Relaxed structures from a DFT study of the etch step HF(g) → F (on 1 Pt) + H (on 1 Pt) (HF breaking its H-F bond) on bare Pt(111)

They can include metastable forms and reference structures, such as a clean host or a free molecule. Learned potentials proposed many of the starting structures, and made any amorphous part.

A slab (FHPt64), relaxed in r2SCAN+rVV10 with the first 32 atoms held:
66
Lattice="11.1024 0 0 -5.5512 9.615 0 0 0 22.5" pbc="T T F"
Pt 0 1.603 6
Pt 2.776 1.603 6
Pt 5.551 1.603 6
Pt 8.327 1.603 6
Pt -1.388 4.006 6
Pt 1.388 4.006 6
Pt 4.163 4.006 6
Pt 6.939 4.006 6
Pt -2.776 6.41 6
Pt 0 6.41 6
Pt 2.776 6.41 6
Pt 5.551 6.41 6
Pt -4.163 8.814 6
Pt -1.388 8.814 6
Pt 1.388 8.814 6
Pt 4.163 8.814 6
Pt 1.388 0.801 8.266
Pt 4.163 0.801 8.266
Pt 6.939 0.801 8.266
Pt 9.715 0.801 8.266
Pt 0 3.205 8.266
Pt 2.776 3.205 8.266
Pt 5.551 3.205 8.266
Pt 8.327 3.205 8.266
Pt -1.388 5.609 8.266
Pt 1.388 5.609 8.266
Pt 4.163 5.609 8.266
Pt 6.939 5.609 8.266
Pt -2.776 8.012 8.266
Pt 0 8.012 8.266
Pt 2.776 8.012 8.266
Pt 5.551 8.012 8.266
Pt 0.001 0.004 10.509
Pt 2.777 0.003 10.508
Pt 5.552 0.003 10.51
Pt 8.328 0.003 10.508
Pt -1.386 2.408 10.509
Pt 1.389 2.408 10.509
Pt 4.164 2.407 10.509
Pt 6.94 2.407 10.509
Pt -2.774 4.811 10.509
Pt 0.001 4.811 10.508
Pt 2.776 4.811 10.509
Pt 5.552 4.811 10.509
Pt -4.162 7.215 10.509
Pt -1.386 7.215 10.511
Pt 1.389 7.215 10.511
Pt 4.164 7.214 10.509
Pt 0.003 1.612 12.789
Pt 2.779 1.611 12.788
Pt 5.555 1.613 12.79
Pt 8.33 1.611 12.788
Pt -1.384 4.016 12.788
Pt 1.39 4.015 12.788
Pt 4.166 4.014 12.789
Pt 6.943 4.015 12.789
Pt -2.774 6.418 12.791
Pt 0.003 6.416 12.793
Pt 2.78 6.417 12.79
Pt 5.554 6.419 12.789
Pt -4.16 8.822 12.789
Pt -1.387 8.824 12.792
Pt 1.395 8.824 12.791
Pt 4.166 8.823 12.789
H 0.003 7.99 14.9
F 0.034 8.069 15.832
